Relaxed structures from a DFT study of an O vacancy near the interface of amorphous HfO2 on amorphous In3GaZn2O8

They can include metastable forms and reference structures, such as a clean host or a free molecule. Learned potentials proposed many of the starting structures, and made any amorphous part.

A periodic cell (Ga20Hf80In60O319Zn40), relaxed in HSE06:
519
Lattice="11 11 0 -11 11 0 0 0 26.6804" pbc="T T T"
O 4.338 5.781 0.327
In 1.717 9.244 0.267
O 4.348 16.786 0.331
In 1.718 20.243 0.269
O -5.956 11.031 0.532
O 5.045 11.027 0.529
O -7.519 8.292 0.72
O 3.478 8.289 0.717
Ga 0.833 4.078 0.753
Ga 0.831 15.076 0.752
O -0.492 5.395 0.916
O -0.494 16.394 0.919
In -1.359 1.825 0.957
In -1.36 12.826 0.958
O 0.409 7.786 1.115
Zn -5.927 12.889 1.112
Zn 5.068 12.884 1.112
O 0.406 18.788 1.118
O -3.964 5.312 1.428
Zn -4.097 7.397 1.421
Zn 6.902 7.396 1.422
O -3.968 16.309 1.43
O -3.573 9.681 1.47
O 7.427 9.677 1.471
O -2.143 7.362 1.563
O -2.145 18.36 1.569
In -1.391 9.404 1.795
In -1.39 20.402 1.793
O 0.603 2.59 1.91
O 0.696 10.217 1.896
In -9.094 11.945 1.933
In 1.901 11.945 1.936
O 0.601 13.59 1.911
O 0.698 21.219 1.896
O 1.939 5.069 1.966
In -6.147 9.527 1.966
In 4.849 9.525 1.963
O 1.942 16.071 1.96
In 3.66 6.53 2.106
In 3.661 17.533 2.108
Zn -3.784 11.415 2.323
Zn 7.215 11.416 2.312
In -2.1 5.28 2.356
Ga 0.734 6.465 2.402
O -7.437 13.156 2.439
O 3.56 13.156 2.437
Zn 5.938 15.139 2.443
In -2.103 16.276 2.356
Ga 0.732 17.462 2.401
O -1.766 11.417 2.486
O 9.234 11.416 2.483
O -4.549 13.291 2.515
O 6.45 13.292 2.512
Zn -5.059 15.138 2.454
O -1.823 3.218 2.772
O -5.619 7.634 2.757
O 5.377 7.632 2.756
O -1.824 14.216 2.774
O -7.89 10.413 2.925
O 3.106 10.412 2.924
Zn 3.025 3.824 3.273
O 2.117 7.369 3.262
Zn 3.024 14.825 3.27
O 2.115 18.367 3.263
O 4.604 5.046 3.444
O 4.606 16.046 3.442
O -5.236 10.711 3.559
O 5.76 10.714 3.553
O -0.51 5.993 3.656
In 1.518 9.258 3.697
O -0.509 16.985 3.656
In 1.52 20.258 3.693
O -0.755 9.111 3.885
Zn -6.797 11.847 3.857
Zn 4.198 11.847 3.856
O -0.754 20.108 3.882
In 0.004 3.351 4.004
Zn -3.23 13.452 3.979
Zn 7.769 13.452 3.972
In 0 14.356 4.012
O -3.105 5.644 4.241
O -3.108 16.64 4.24
O 0.652 1.284 4.312
O 0.65 12.287 4.315
In -1.073 11.128 4.533
In 9.928 11.125 4.527
In -5.245 6.598 4.665
In 5.753 6.596 4.665
In -1.779 7.403 4.673
In -1.78 18.399 4.667
O 1.846 4.002 4.754
O 1.846 15.005 4.751
O -3.736 8.117 4.873
O 7.263 8.114 4.864
O 7.996 11.691 4.943
O -3.004 11.693 4.952
In 6.614 9.949 5.33
In -4.378 9.955 5.342
O -7.545 12.313 5.516
O 3.449 12.318 5.512
O -1.198 3.689 5.638
O -1.208 14.681 5.644
O 3.811 6.918 5.671
O -9.173 9.309 5.741
O 1.821 9.304 5.745
O -3.943 14.11 5.683
O 7.065 14.111 5.682
O 3.813 17.916 5.67
Ga -2.909 4.668 5.853
Ga -2.916 15.667 5.856
In 2.59 5.269 6.218
In 2.584 16.269 6.22
O -4.683 5.532 6.349
O -6.274 9.713 6.329
O 4.72 9.714 6.324
In -9.485 12.102 6.259
In 1.509 12.11 6.265
O -4.692 16.528 6.347
Ga -7.667 8.478 6.513
Ga 3.328 8.477 6.516
O -0.374 11.026 6.539
O 10.631 11.023 6.531
O -1.111 18.921 6.544
O -1.109 7.917 6.553
Ga -6.755 11.407 6.929
Ga 4.24 11.41 6.921
Zn -5.501 14.607 6.879
Zn 5.504 14.609 6.867
Zn 0.296 9.172 6.987
In 7.611 12.439 6.956
In -3.385 12.453 6.969
Zn 0.3 20.164 6.979
O -3.57 10.385 7.22
O 7.421 10.377 7.205
O -5.447 12.581 7.4
O 5.551 12.584 7.393
O 3.818 4.263 7.489
O -2.189 5.304 7.457
O 1.012 5.507 7.487
O 3.833 15.274 7.483
O -2.196 16.314 7.452
O 1.005 16.5 7.485
In -0.427 3.964 7.663
In -0.449 14.961 7.684
O 0.842 2.239 7.919
Ga -1.849 7.034 7.944
O -8.28 11.272 7.92
O 2.718 11.274 7.915
O 0.837 13.242 7.922
Ga -1.858 18.045 7.936
O -1.926 2.314 8.066
O -1.937 13.322 8.091
Zn -4.632 6.065 8.168
O 2.796 8.109 8.246
Zn -4.632 17.053 8.171
O 2.798 19.11 8.24
In -0.724 11.591 8.581
In 10.291 11.578 8.569
O -3.457 7.558 8.739
O 7.528 7.567 8.719
O -4.682 15.089 8.803
O 6.335 15.092 8.801
O 0.454 9.771 8.873
O 0.456 20.763 8.864
Zn 1.466 6.713 8.985
Zn 1.461 17.716 8.974
In -3.962 9.661 9.1
In 7.022 9.657 9.085
O -0.592 7.019 9.294
O -0.597 18.026 9.282
Zn -5.574 12.341 9.416
Zn 5.417 12.336 9.411
Zn -8.87 12.919 9.355
Zn 2.108 12.939 9.371
In 4.296 4.469 9.534
In -8.413 9.77 9.536
In 2.594 9.78 9.528
In 4.309 15.471 9.527
O -5.964 10.404 9.572
O 5.017 10.402 9.567
In -2.978 3.371 9.745
O 9.021 10.054 9.735
O 7.284 12.282 9.722
O -0.96 4.235 9.79
O -5.725 6.423 9.826
O 5.251 6.428 9.813
O -1.978 10.063 9.761
O -3.717 12.311 9.759
In -3.011 14.411 9.834
O -0.956 15.227 9.802
O -7.026 13.458 9.885
O 3.972 13.464 9.879
O 2.673 16.666 10.23
O 2.652 5.648 10.264
Ga -0.514 8.806 10.265
Ga -0.516 19.8 10.259
O -0.576 1.197 10.521
O -0.584 12.218 10.531
O 1.317 8.038 10.712
O -8.691 11.441 10.741
O 2.315 11.442 10.744
O 1.324 19.048 10.704
Ga -1.194 5.901 10.783
Ga -1.22 16.905 10.766
In -3.994 7.045 10.984
In 7 7.044 10.971
In 3.772 7.179 11.124
O -2.99 16.282 11.106
In 3.788 18.183 11.133
O 1.656 2.961 11.203
O -2.986 5.263 11.164
O -4.362 9.057 11.167
O 6.628 9.061 11.154
In 8.512 11.595 11.242
O 1.634 13.955 11.19
O -1.841 7.657 11.328
In -2.489 11.637 11.276
O -1.838 18.681 11.319
O -7.421 9.148 11.529
O 3.568 9.142 11.532
Ga -5.836 10.13 11.523
Ga 5.154 10.133 11.522
In -0.384 3.029 11.575
In -0.41 14.049 11.613
O -2.48 2.711 11.766
Zn 0.741 11.381 11.824
Zn -10.248 11.375 11.851
In -7.444 12.911 11.921
In 3.555 12.92 11.915
O -2.495 13.741 11.85
In 2.055 4.773 12.132
O -0.211 9.684 12.09
O -6.934 15.054 12.119
O 4.05 15.063 12.1
In 2.047 15.787 12.072
O -0.063 16.303 12.122
O -0.204 20.682 12.098
O -0.117 5.23 12.172
O -5.587 11.873 12.229
O 5.419 11.884 12.213
O -5.584 6.738 12.546
O 5.403 6.737 12.532
In 1.301 8.319 12.786
In 1.294 19.287 12.781
Zn -2.955 4.208 12.905
O -2.956 10.702 13.027
O 8.048 10.714 13.015
In -1.901 8.803 13.077
In -1.895 19.802 13.076
O -0.176 1.515 13.156
O 2.573 6.602 13.188
O -0.16 12.49 13.161
Ga -5.924 16.057 13.239
O 2.631 17.602 13.151
Zn -2.652 15.235 13.268
Ga 4.972 16.09 13.272
O -8.39 11.999 13.563
O 2.631 12.029 13.573
O -5.8 9.855 13.689
O 5.181 9.869 13.666
O -4.519 15.07 13.817
O 6.392 15.094 13.806
O -0.32 7.492 13.865
Zn 5.831 8.061 13.945
O 1.23 14.939 13.908
O -0.325 18.459 13.86
O 1.236 3.933 13.966
Zn -5.14 8.044 13.982
O -3.278 7.756 14.114
O 7.692 7.822 14.121
Hf -4.645 11.417 14.202
Hf 6.358 11.414 14.2
Zn -7.639 10.354 14.318
Zn 3.362 10.377 14.328
Hf -0.077 16.535 14.293
O -1.805 4.603 14.418
Hf -0.029 5.584 14.372
O 2.21 19.758 14.648
Hf 1.188 2.03 14.68
O 2.214 8.78 14.659
Zn 9.783 11.734 14.687
Zn -1.223 11.775 14.685
Hf 1.197 13.044 14.67
O 4.343 5.293 14.966
O 4.302 16.285 15.006
O -5.817 12.915 15.097
O 5.215 12.925 15.099
Hf 3.131 6.984 15.317
Hf 3.105 17.973 15.321
O -10.516 10.944 15.394
O 0.483 11.018 15.438
O 8.074 11.449 15.385
O -2.922 11.456 15.391
Zn -2.805 17.686 15.513
Zn -2.705 6.72 15.573
O -0.589 13.562 15.57
O -0.562 2.437 15.659
O -6.138 7.965 15.671
O 4.883 7.969 15.661
O 1.49 5.913 15.824
Hf -5.216 14.881 15.761
Hf 5.824 14.893 15.775
O 1.414 16.925 15.789
O -1.143 16.757 16.043
O -5.119 10.772 16.202
O 5.864 10.761 16.181
O -8.545 13.355 16.237
O 2.45 13.39 16.232
O -0.988 5.953 16.258
O -7.882 10.693 16.287
O 3.12 10.726 16.29
Hf -1.74 3.865 16.432
O -4.047 5.449 16.385
O -3.567 13.778 16.418
O 7.486 13.806 16.39
O -4.047 16.396 16.409
Hf -1.806 14.812 16.544
Hf -9.635 9.727 16.659
Hf 1.372 9.749 16.668
Hf 4.351 12.209 16.847
Hf -6.672 12.197 16.853
O -3.366 7.936 17.069
O 7.631 7.901 17.063
Hf -5.202 8.92 17.192
Hf 5.809 8.928 17.187
O 2.484 7.832 17.264
Hf -3.244 11.89 17.314
Hf 7.788 11.91 17.311
O -6.364 14.389 17.35
O 4.659 14.388 17.344
O 2.459 18.788 17.252
O -0.207 8.303 17.381
O -0.236 19.215 17.354
O 0.141 4.106 17.598
Hf 0.653 6.429 17.646
O 0.153 15.148 17.615
O -1.549 10.7 17.688
O 9.471 10.667 17.665
Hf 0.709 17.41 17.664
Hf 2.02 3.311 17.911
Hf 2.035 14.32 17.915
O -1.751 2.067 18.242
O -2.364 4.651 18.217
O -1.727 13.124 18.183
Hf -3.913 6.017 18.349
Hf -1.963 8.811 18.348
O -5.073 12.26 18.338
O 5.951 12.266 18.325
O -2.353 15.688 18.276
Hf -1.964 19.789 18.335
O -5.69 7.387 18.437
O 5.305 7.385 18.424
Hf -3.94 17.031 18.36
O -6.511 9.885 18.525
O 4.497 9.888 18.518
O -3.79 10.014 18.526
O 7.218 10.008 18.509
O -9.72 10.656 18.466
O 1.291 10.678 18.475
O 2.183 5.183 18.711
O -7.643 12.875 18.682
O 3.369 12.884 18.68
O 2.207 16.198 18.714
O 0.899 2.126 19.123
O 0.906 13.144 19.117
Hf -0.514 0.559 19.222
Hf -0.502 11.577 19.218
O -5.026 15.806 19.34
O 5.98 15.807 19.324
Hf -0.946 3.675 19.431
Hf -7.361 8.145 19.418
Hf 3.613 8.145 19.381
Hf -5.765 13.99 19.45
O -0.309 5.881 19.504
O -2.648 7.191 19.499
Hf 5.248 13.993 19.453
Hf -0.913 14.696 19.459
O -0.295 16.886 19.524
O -2.662 18.189 19.51
O 1.505 7.724 19.746
O 1.523 18.719 19.744
O -0.979 9.497 19.997
Hf -5.113 10.691 20.031
Hf 5.898 10.686 20.024
O -0.973 20.469 19.986
Hf -8.508 11.675 20.093
Hf 2.506 11.676 20.091
O -4.17 13.446 20.508
O 6.832 13.449 20.517
Hf 1.532 5.782 20.633
O -1.166 1.942 20.7
O -2.279 4.503 20.731
O 3.628 6.565 20.654
O -8.285 9.717 20.75
O 2.719 9.714 20.737
O -6.488 12.034 20.73
O 4.523 12.03 20.725
O -1.155 12.947 20.685
Hf 1.544 16.788 20.656
O 3.634 17.556 20.676
O -2.247 15.495 20.771
O -5.938 9.021 20.91
O 5.072 9.027 20.903
O 0.49 3.994 21.029
O -10.368 11.184 20.999
O 0.642 11.192 20.996
O 0.521 14.989 21.036
Hf -1.692 6.344 21.138
Hf -1.694 17.353 21.148
Hf 0.709 9.078 21.189
O -6.703 14.686 21.154
O 4.306 14.687 21.159
Hf 0.708 20.077 21.192
O -3.688 10.632 21.384
O 7.33 10.633 21.37
O -8.702 12.922 21.719
O 2.308 12.92 21.72
O 0.112 6.986 21.879
O 0.118 17.985 21.887
Hf -3.522 14.492 21.998
Hf 7.494 14.494 22.002
Hf 0.315 2.149 22.078
O -2.947 7.61 22.101
Hf 0.327 13.139 22.081
O -2.953 18.616 22.106
Hf 4.394 5.495 22.228
Hf 4.4 16.488 22.25
O -4.584 5.214 22.394
O -4.587 16.217 22.389
O 2.26 5.639 22.534
Hf -7.1 9.144 22.61
Hf 3.908 9.139 22.595
O 2.262 16.639 22.554
Hf -2.784 9.525 22.664
Hf 8.214 9.529 22.665
Hf -6.849 13.149 22.657
Hf 4.162 13.144 22.658
O 1.968 8.566 22.819
O -0.768 9.407 22.795
O 1.965 19.565 22.827
O -0.77 20.406 22.795
O -2.137 5.361 23.076
O -6.792 11.039 23.126
O 4.217 11.034 23.12
O -2.137 16.381 23.094
O -2.097 2.618 23.277
O -6.203 7.378 23.28
O 4.8 7.374 23.27
O -4.807 13.359 23.258
O 6.2 13.361 23.26
O -2.105 13.621 23.27
O 4.04 4.052 23.636
O 4.042 15.044 23.649
O 0.601 0.683 23.72
O 0.603 11.681 23.718
O 0.428 3.254 23.815
Hf -3.724 6.589 23.804
Hf 1.356 6.871 23.822
O 0.427 14.247 23.813
Hf -3.732 17.594 23.807
Hf 1.354 17.874 23.837
O -2.377 10.917 24.243
O 8.624 10.917 24.245
O -3.708 8.649 24.264
O 7.284 8.654 24.265
Hf -1.277 15.214 24.546
Hf -1.276 4.219 24.552
O -7.788 12.83 24.564
O 3.211 12.819 24.559
Hf -0.482 10.252 24.688
Hf -3.458 12.705 24.671
Hf 7.545 12.704 24.674
Hf -0.481 21.254 24.689
O 3.753 9.206 24.846
O -0.059 5.917 24.907
O -7.248 9.211 24.852
O -4.858 11.199 24.944
O 6.142 11.201 24.944
O -0.063 16.915 24.914
O -5.236 5.811 25.003
O 5.76 5.808 25.004
O 2.816 6.314 25.042
O 2.816 17.316 25.056
O 0.595 8.513 25.239
O 0.595 19.514 25.242
Hf 1.172 1.909 25.259
Hf -6.867 11.126 25.271
Hf 4.133 11.119 25.267
Hf 1.175 12.905 25.26
O -2.962 3.514 25.476
O -2.574 6.251 25.481
O -2.962 14.515 25.473
O -2.588 17.264 25.493
Hf 3.854 4.344 25.604
Hf -6.5 7.403 25.595
Hf 4.495 7.399 25.594
Hf 3.853 15.348 25.615
Hf -3.694 9.903 26.078
Hf 7.303 9.901 26.079
O -0.148 0.579 26.19
O -0.404 3.128 26.208
O -1.693 9.159 26.216
O -0.146 11.577 26.189
O -0.404 14.127 26.206
O -1.695 20.159 26.217
O 2.164 3.521 26.277
Zn -4.235 4.69 26.308
O 2.164 14.517 26.277
Zn -4.235 15.691 26.308
Hf -0.966 7.117 26.363
O -5.731 14.193 26.405
O 5.266 14.199 26.416
Hf -0.974 18.115 26.367
O -8.619 11.298 26.507
O 2.382 11.297 26.507
O -4.945 8.312 26.554
O 6.051 8.31 26.555
O -3.035 11.971 26.62
O 7.962 11.971 26.624
